Relaxed structures: In(101) on Nb2O5(111) (B-type pentoxide structure)

The metal film is strained to fit the substrate, and the learned potential PET-MAD placed it. DFT then relaxed the substrate's upper half and the film's two nearest planes, with the rest of the film rigid.

The substrate's slab alone (24 Nb and 60 O atoms), relaxed in r2SCAN+rVV10:
84
Lattice="6.8354 0 0 -0.7719 14.7427 0 0 0 30.9191" pbc="T T F"
O 2.577 1.034 5.5
O 2.191 8.405 5.5
O -0.003 7.089 5.931
O -0.389 14.46 5.931
O 2.406 4.895 5.97
O 2.02 12.266 5.97
O 0.567 2.934 6.226
O 0.181 10.305 6.226
Nb 2.459 2.632 6.434
O 4.447 2.813 6.386
Nb 2.073 10.003 6.434
O 4.061 10.184 6.386
Nb 2.106 6.618 6.453
Nb 1.72 13.99 6.453
O 3.912 7.046 7.075
O 3.526 14.417 7.075
O 5.759 5.018 7.196
O 5.373 12.39 7.196
Nb 5.933 3.211 7.415
Nb 5.808 6.946 7.417
Nb 5.547 10.582 7.415
Nb 5.422 14.318 7.417
O 1.11 6.429 7.998
O 0.724 13.801 7.998
O 2.33 2.026 8.12
O 1.944 9.398 8.12
O 6.578 1.318 8.31
O 6.192 8.69 8.31
O 0.539 3.811 9.027
O 0.153 11.182 9.027
O 4.784 3.158 9.089
O 4.398 10.53 9.089
O 5.743 6.174 9.511
O 5.357 13.545 9.511
Nb 0.945 5.501 9.843
O 2.858 5.498 9.834
Nb 0.559 12.872 9.843
O 2.472 12.87 9.834
Nb 1.108 1.869 9.9
Nb 0.722 9.241 9.9
O 1.449 0.139 10.266
O 1.063 7.511 10.266
O 4.326 0.739 10.394
O 3.94 8.11 10.394
O 2.54 2.739 10.818
Nb 4.466 2.768 10.798
Nb 4.309 6.381 10.761
O 2.153 10.111 10.818
Nb 4.079 10.139 10.798
Nb 3.923 13.752 10.761
O 6.453 2.146 11.058
O 6.067 9.517 11.058
O 0.554 5.082 11.578
O 0.167 12.455 11.578
O 4.824 4.437 11.658
O 4.438 11.809 11.658
O 5.585 6.907 12.325
O 5.197 14.278 12.325
O 2.99 6.208 12.498
O 2.603 13.579 12.498
O 4.385 1.838 12.812
O 3.998 9.209 12.812
O 1.5 1.318 13.063
O 1.114 8.69 13.071
Nb 6.373 1.263 13.24
Nb 5.987 8.635 13.239
Nb 6.264 5.029 13.27
Nb 5.877 12.401 13.27
O 6.453 3.249 13.584
O 6.067 10.621 13.582
Nb 2.971 1.804 14.024
Nb 2.587 9.173 14.027
Nb 2.876 5.742 14.199
Nb 2.488 13.115 14.198
O 0.883 5.631 14.264
O 0.498 13.002 14.265
O 4.731 5.365 14.415
O 4.343 12.734 14.415
O 2.746 3.56 14.545
O 2.361 10.928 14.546
O 6.152 0.818 14.877
O 5.758 8.192 14.876
O 3.213 0.167 15.005
O 2.823 7.534 15.006

The strained film alone (40 In atoms), relaxed in r2SCAN+rVV10:
40
Lattice="6.8354 0 0 -0.7719 14.7427 0 0 0 30.9191" pbc="T T F"
In 1.015 1.882 17.212
In 4.301 2.062 17.237
In 6.164 4.777 17.239
In 2.654 5.009 17.25
In 4.743 7.72 17.231
In 3.352 10.722 17.238
In -0.141 10.979 17.233
In 1.868 13.707 17.227
In 5.222 13.924 17.24
In 1.269 8.016 17.252
In 2.745 0.983 19.817
In 6.086 1.147 19.797
In 1.116 3.918 19.802
In 4.47 4.089 19.821
In -0.307 6.866 19.793
In 3.029 7.053 19.815
In 5.067 9.823 19.784
In 1.564 10.007 19.819
In 3.553 12.777 19.806
In 0.054 12.953 19.807
In 1.006 0.132 22.324
In 4.424 0.132 22.324
In 2.902 3.08 22.324
In 6.32 3.08 22.324
In 1.381 6.029 22.324
In 4.798 6.029 22.324
In -0.141 8.977 22.324
In 3.277 8.977 22.324
In 1.755 11.926 22.324
In 5.173 11.926 22.324
In 1.303 2.193 25.024
In 4.721 2.193 25.024
In -0.218 5.141 25.024
In 3.199 5.141 25.024
In 1.678 8.09 25.024
In 5.095 8.09 25.024
In 0.156 11.039 25.024
In 3.574 11.039 25.024
In 2.052 13.987 25.024
In 5.47 13.987 25.024

The substrate's slab alone (24 Nb and 60 O atoms), relaxed in r2SCAN+rVV10:
84
Lattice="6.8354 0 0 -0.7719 14.7427 0 0 0 30.9191" pbc="T T F"
O 2.577 1.034 5.5
O 2.191 8.405 5.5
O -0.003 7.089 5.931
O -0.389 14.46 5.931
O 2.406 4.895 5.97
O 2.02 12.266 5.97
O 0.567 2.934 6.226
O 0.181 10.305 6.226
Nb 2.459 2.632 6.434
O 4.447 2.813 6.386
Nb 2.073 10.003 6.434
O 4.061 10.184 6.386
Nb 2.106 6.618 6.453
Nb 1.72 13.99 6.453
O 3.912 7.046 7.075
O 3.526 14.417 7.075
O 5.759 5.018 7.196
O 5.373 12.39 7.196
Nb 5.933 3.211 7.415
Nb 5.808 6.946 7.417
Nb 5.547 10.582 7.415
Nb 5.422 14.318 7.417
O 1.11 6.429 7.998
O 0.724 13.801 7.998
O 2.33 2.026 8.12
O 1.944 9.398 8.12
O 6.578 1.318 8.31
O 6.192 8.69 8.31
O 0.539 3.811 9.027
O 0.153 11.182 9.027
O 4.784 3.158 9.089
O 4.398 10.53 9.089
O 5.743 6.174 9.511
O 5.357 13.545 9.511
Nb 0.945 5.501 9.843
O 2.858 5.498 9.834
Nb 0.559 12.872 9.843
O 2.472 12.87 9.834
Nb 1.108 1.869 9.9
Nb 0.722 9.241 9.9
O 1.449 0.139 10.266
O 1.063 7.511 10.266
O 4.326 0.739 10.394
O 3.94 8.11 10.394
O 2.508 2.763 10.799
Nb 4.433 2.79 10.805
Nb 4.301 6.391 10.778
O 2.122 10.134 10.799
Nb 4.047 10.161 10.805
Nb 3.915 13.762 10.778
O 6.468 2.093 11.146
O 6.082 9.465 11.146
O 4.844 4.451 11.64
O 0.597 5.1 11.578
O 4.458 11.823 11.64
O 0.211 12.471 11.578
O 5.647 6.942 12.351
O 5.261 14.313 12.351
O 3.058 6.23 12.551
O 2.672 13.601 12.551
O 4.264 1.844 12.651
O 3.878 9.215 12.651
Nb 6.413 1.336 13.232
Nb 6.027 8.707 13.232
Nb 6.306 5.068 13.257
Nb 5.92 12.44 13.257
O 6.466 3.256 13.471
O 6.08 10.627 13.471
O 1.468 1.226 13.579
O 1.082 8.597 13.579
Nb 3.279 1.651 14.197
Nb 2.94 5.636 14.238
Nb 2.893 9.023 14.197
Nb 2.554 13.007 14.238
O 0.944 5.466 14.293
O 0.558 12.837 14.293
O 4.829 5.341 14.443
O 4.443 12.713 14.443
O 5.387 1.184 14.714
O 2.982 3.377 14.685
O 5.001 8.555 14.714
O 2.596 10.749 14.685
O 2.814 7.244 15.16
O 2.428 14.615 15.16

The strained film alone (40 In atoms), relaxed in r2SCAN+rVV10:
40
Lattice="6.8354 0 0 -0.7719 14.7427 0 0 0 30.9191" pbc="T T F"
In 0.377 1.799 17.326
In 3.795 1.799 17.326
In 2.273 4.747 17.326
In 5.691 4.747 17.326
In 0.752 7.696 17.326
In 4.169 7.696 17.326
In 2.648 10.644 17.326
In 6.066 10.644 17.326
In 1.127 13.593 17.326
In 4.544 13.593 17.326
In 2.157 0.897 19.906
In 5.575 0.897 19.906
In 0.636 3.846 19.906
In 4.054 3.846 19.906
In 2.532 6.795 19.906
In 5.95 6.795 19.906
In 1.011 9.743 19.906
In 4.428 9.743 19.906
In -0.511 12.692 19.906
In 2.907 12.692 19.906
In 0.512 0.004 22.416
In 3.93 0.004 22.416
In 2.408 2.952 22.416
In 5.826 2.952 22.416
In 0.887 5.901 22.416
In 4.304 5.901 22.416
In 2.783 8.85 22.416
In 6.201 8.85 22.416
In 1.262 11.798 22.416
In 4.679 11.798 22.416
In 0.809 2.065 25.116
In 4.227 2.065 25.116
In 2.705 5.014 25.116
In 6.123 5.014 25.116
In 1.184 7.962 25.116
In 4.601 7.962 25.116
In -0.338 10.911 25.116
In 3.08 10.911 25.116
In 1.559 13.859 25.116
In 4.976 13.859 25.116
